Relaxed point defects in Fe13Si3 (Pm-3m)

Each is one defect in a periodic cell, named by the atoms that it adds and removes. Nearby atoms may have rearranged, and its site needn't be the most stable one. Unless it was free, the lattice is the bulk crystal's, which may come from another functional.

One Fe vacancy (Fe51Si12, net moment 124 μB), relaxed in r2SCAN:
63
Lattice="5.6611 -5.6611 -5.6611 5.6611 5.6611 -5.6611 5.6611 5.6611 5.6611" pbc="T T T"
Fe 8.508 0.01 -8.492
Fe 9.998 1.5 -7.162
Fe 12.646 1.5 -7.162
Fe 7.091 -1.404 -7.079
Fe 9.892 -1.418 -7.065
Fe 7.08 1.412 -7.073
Fe 5.661 -5.657 -5.657
Fe 8.475 -2.831 -5.651
Fe 5.661 -0.005 -5.657
Si 8.492 0 -5.661
Fe 11.322 0.005 -5.666
Si 5.661 2.831 -5.658
Fe 8.508 2.831 -5.671
Fe 14.137 2.831 -5.671
Si 11.322 2.831 -5.567
Fe 7.091 1.418 -4.257
Fe 7.091 4.243 -4.257
Fe 15.553 4.243 -4.257
Fe 4.337 -4.161 -4.161
Fe 6.985 -4.161 -4.161
Fe 4.337 -1.5 -4.161
Fe 6.985 -1.5 -4.161
Fe 9.903 -1.412 -4.249
Fe 9.892 1.404 -4.243
Fe 9.892 4.257 -4.243
Fe 12.752 4.257 -4.243
Fe 2.847 -0.01 -2.831
Fe 8.475 -0.01 -2.831
Si 11.322 0.003 -2.831
Si 5.661 0.095 -2.831
Fe 2.831 2.831 -2.831
Fe 5.661 2.831 -2.831
Fe 8.492 2.831 -2.831
Fe 11.322 2.831 -2.831
Si 5.661 5.567 -2.831
Fe 8.475 5.671 -2.831
Si 11.322 5.658 -2.831
Fe 4.337 -1.5 -1.5
Fe 6.985 -1.5 -1.5
Fe 1.419 -1.412 -1.412
Fe 9.903 -1.412 -1.412
Fe 1.43 1.404 -1.418
Fe 4.231 1.418 -1.404
Fe 7.091 1.418 -1.404
Fe 9.892 1.404 -1.418
Fe 7.091 4.243 -1.404
Fe 9.892 4.257 -1.418
Fe 9.903 7.073 -1.412
Si 11.322 2.831 -0.095
Si 2.831 0 0
Fe 5.661 -0.005 -0.005
Si 8.492 0 0
Si 5.661 2.831 -0.003
Fe 8.508 2.831 0.01
Si 8.492 5.661 0
Fe 4.242 1.412 1.412
Fe 7.08 1.412 1.412
Fe 7.08 4.249 1.412
Fe 7.091 7.065 1.418
Fe 9.892 7.079 1.404
Fe 2.879 2.831 2.831
Fe 5.661 2.831 2.831
Fe 8.443 2.831 2.831

One Si vacancy (Fe52Si11, net moment 126.1 μB), relaxed in r2SCAN:
63
Lattice="5.6611 -5.6611 -5.6611 5.6611 5.6611 -5.6611 5.6611 5.6611 5.6611" pbc="T T T"
Fe 8.492 0 -8.489
Si 11.319 0 -8.484
Fe 9.912 1.417 -7.087
Fe 12.732 1.426 -7.078
Fe 8.492 -2.747 -5.661
Fe 5.661 0 -5.661
Si 8.492 0 -5.661
Fe 8.492 2.747 -5.661
Si 11.325 2.823 -5.661
Fe 7.153 4.312 -4.312
Fe 9.83 4.312 -4.312
Fe 4.242 -4.234 -4.234
Fe 4.251 -1.426 -4.244
Fe 7.071 -1.417 -4.235
Fe 4.251 1.426 -4.244
Fe 7.071 1.417 -4.235
Fe 9.912 1.417 -4.235
Fe 12.732 1.426 -4.244
Fe 4.242 4.234 -4.234
Fe 12.742 4.234 -4.234
Fe 2.831 -2.823 -2.823
Fe 5.661 -2.831 -2.831
Si 5.664 0 -2.838
Fe 8.492 0 -2.833
Si 11.319 0 -2.838
Fe 2.831 2.823 -2.823
Fe 5.661 2.831 -2.831
Fe 8.492 2.838 -2.838
Fe 11.322 2.831 -2.831
Si 11.325 5.661 -2.823
Fe 8.492 5.661 -2.747
Fe 7.081 -1.427 -1.427
Fe 7.081 1.427 -1.427
Fe 9.903 1.427 -1.427
Fe 4.251 4.244 -1.426
Fe 7.071 4.235 -1.417
Fe 9.912 4.235 -1.417
Fe 12.732 4.244 -1.426
Fe 9.912 7.087 -1.417
Fe 12.732 7.078 -1.426
Fe 1.492 -1.349 -1.349
Fe 4.169 -1.349 -1.349
Fe 1.492 1.349 -1.349
Fe 4.169 1.349 -1.349
Fe 5.734 0 0
Si 8.492 0 0
Fe 11.249 0 0
Si 5.664 2.838 0
Fe 8.492 2.833 0
Si 11.319 2.838 0
Fe 5.661 5.661 0
Si 8.492 5.661 0
Fe 8.492 8.489 0
Si 11.319 8.484 0
Fe 1.492 1.349 1.349
Fe 4.169 1.349 1.349
Fe 7.081 1.427 1.427
Fe 4.251 4.244 1.426
Fe 7.071 4.235 1.417
Fe 8.492 5.661 2.747
Fe 2.831 2.823 2.823
Fe 5.661 2.831 2.831
Fe 4.242 4.234 4.234
